Relaxed surfaces of LiMoAsO6 (Pna21)

Miller indices refer to the conventional cell with roughly a = 9.3 Å, b = 4.9 Å, c = 8.8 Å. A slab's termination, or an adsorbate's site, needn't be the most stable one. Unless it was free, the lattice is the bulk crystal's, which may come from another functional.

A (100) slab (8 As, 8 Li, 8 Mo and 48 O atoms), relaxed in r2SCAN+rVV10 with the first 42 atoms held:
72
Lattice="4.8845 0 0 0 8.8385 0 0 0 33.3502" pbc="T T F"
O 3.499 5.997 11.813
O 3.716 0.059 11.888
O 1.025 7.234 11.959
O 3.86 2.815 12.052
O 1.169 4.478 12.123
O 1.385 1.578 12.198
As 1.966 5.946 12.484
Li 0.496 0.001 13.152
Mo 0.531 3.128 13.513
O 2.153 5.997 14.197
O 4.432 7.539 14.306
O 2.062 8.707 14.33
O 1.99 3.119 14.375
O 4.504 4.288 14.351
O 4.595 1.578 14.484
Mo 2.973 7.547 15.168
Li 2.938 4.421 15.529
As 4.408 1.527 16.197
O 3.828 5.997 16.482
O 3.611 0.059 16.558
O 1.417 7.234 16.629
O 3.467 2.815 16.722
O 1.274 4.478 16.793
O 1.057 1.578 16.868
As 0.477 5.946 17.153
Li 1.946 0.001 17.821
Mo 1.911 3.128 18.182
O 0.289 5.997 18.866
O 0.452 3.119 19.044
O 2.822 4.288 19.02
O 2.894 7.539 18.975
O 0.38 8.707 18.999
O 2.732 1.578 19.153
Mo 4.353 7.547 19.838
Li 4.389 4.421 20.198
As 2.919 1.527 20.867
O 3.716 0.059 21.227
O 3.499 5.997 21.152
O 1.025 7.234 21.298
O 3.86 2.815 21.391
O 1.385 1.578 21.537
O 1.169 4.478 21.462
O 1.808 6.733 7.447
O 1.517 1.453 7.481
O 0.83 4.144 7.552
Li 1.889 8.464 8.15
As 1.453 5.491 8.427
Mo 1.508 2.679 8.679
O 2.576 4.424 9.235
O 0.131 2.616 9.65
O 0.447 8.583 9.557
O 0.272 5.864 9.659
O 2.914 7.551 9.658
O 2.696 1.696 9.866
Mo 4.403 7.512 10.485
Li 4.125 4.345 10.672
As 2.92 1.53 11.552
As 1.964 5.95 21.798
Li 0.76 8.764 22.678
Mo 0.482 3.093 22.865
O 2.188 6.115 23.484
O 4.612 1.444 23.691
O 1.97 3.132 23.692
O 4.753 7.035 23.701
O 4.437 4.164 23.793
O 2.309 0.005 24.115
Mo 3.377 7.098 24.672
As 3.432 1.072 24.923
Li 2.996 4.045 25.2
O 4.054 8.563 25.798
O 3.077 2.314 25.904
O 3.368 5.872 25.869

A (100) slab (12 As, 12 Li, 12 Mo and 72 O atoms), relaxed in r2SCAN+rVV10 with the first 44 atoms held:
108
Lattice="4.8845 0 0 0 8.8385 0 0 0 42.6889" pbc="T T F"
As 4.408 1.527 16.197
O 3.828 5.997 16.482
O 3.611 0.059 16.558
O 1.417 7.234 16.629
O 3.467 2.815 16.722
O 1.274 4.478 16.793
O 1.057 1.578 16.868
As 0.477 5.946 17.153
Li 1.946 0.001 17.821
Mo 1.911 3.128 18.182
O 0.289 5.997 18.866
O 0.452 3.119 19.044
O 2.822 4.288 19.02
O 2.894 7.539 18.975
O 0.38 8.707 18.999
O 2.732 1.578 19.153
Mo 4.353 7.547 19.838
Li 4.389 4.421 20.198
As 2.919 1.527 20.867
O 3.716 0.059 21.227
O 3.499 5.997 21.152
O 1.025 7.234 21.298
O 3.86 2.815 21.391
O 1.385 1.578 21.537
O 1.169 4.478 21.462
As 1.966 5.946 21.822
Li 0.496 0.001 22.491
Mo 0.531 3.128 22.851
O 2.153 5.997 23.536
O 4.432 7.539 23.645
O 1.99 3.119 23.713
O 4.504 4.288 23.69
O 2.062 8.707 23.669
O 4.595 1.578 23.823
Mo 2.973 7.547 24.507
Li 2.938 4.421 24.868
As 4.408 1.527 25.536
O 3.828 5.997 25.821
O 3.611 0.059 25.896
O 1.417 7.234 25.967
O 3.467 2.815 26.06
O 1.274 4.478 26.131
O 1.057 1.578 26.207
As 0.477 5.946 26.492
O 1.795 6.702 7.402
O 1.54 1.442 7.482
O 0.792 4.121 7.552
Li 1.905 8.439 8.075
As 1.445 5.472 8.397
Mo 1.497 2.667 8.68
O 2.58 4.405 9.186
O 0.503 8.548 9.502
O 2.956 7.575 9.582
O 0.12 2.586 9.652
O 0.298 5.85 9.657
O 2.681 1.736 9.895
Mo 4.425 7.519 10.44
Li 4.1 4.334 10.64
As 2.925 1.548 11.574
O 3.442 5.948 11.706
O 3.788 0.086 11.794
O 1.004 7.24 11.979
O 3.851 2.845 12.095
O 1.168 4.454 12.115
O 1.399 1.549 12.252
As 1.951 5.934 12.463
Li 0.497 0.002 13.156
Mo 0.532 3.155 13.526
O 2.172 5.998 14.171
O 4.44 7.544 14.308
O 2.067 8.704 14.331
O 1.991 3.129 14.389
O 4.517 4.313 14.375
O 4.59 1.588 14.485
Mo 2.978 7.543 15.166
Li 2.942 4.415 15.538
Li 1.942 8.835 27.151
Mo 1.906 3.124 27.523
O 0.294 6.008 28.204
O 2.893 7.548 28.3
O 0.367 8.732 28.314
O 0.445 3.125 28.381
O 2.817 4.285 28.358
O 2.713 1.578 28.518
Mo 4.353 7.574 29.163
Li 4.388 4.421 29.533
As 2.933 1.515 30.226
O 3.485 5.969 30.437
O 3.716 0.035 30.574
O 1.033 7.264 30.594
O 3.881 2.821 30.71
O 1.096 4.505 30.895
O 1.442 1.529 30.983
As 1.959 5.968 31.115
Li 0.785 8.753 32.049
Mo 0.459 3.099 32.249
O 2.204 6.155 32.793
O 4.586 1.431 33.032
O 4.765 7.006 33.037
O 1.929 3.156 33.107
O 4.381 4.128 33.187
O 2.304 8.824 33.503
Mo 3.388 7.087 34.009
As 3.439 1.052 34.292
Li 2.979 4.02 34.614
O 4.092 8.54 35.137
O 3.345 5.861 35.207
O 3.089 2.283 35.287
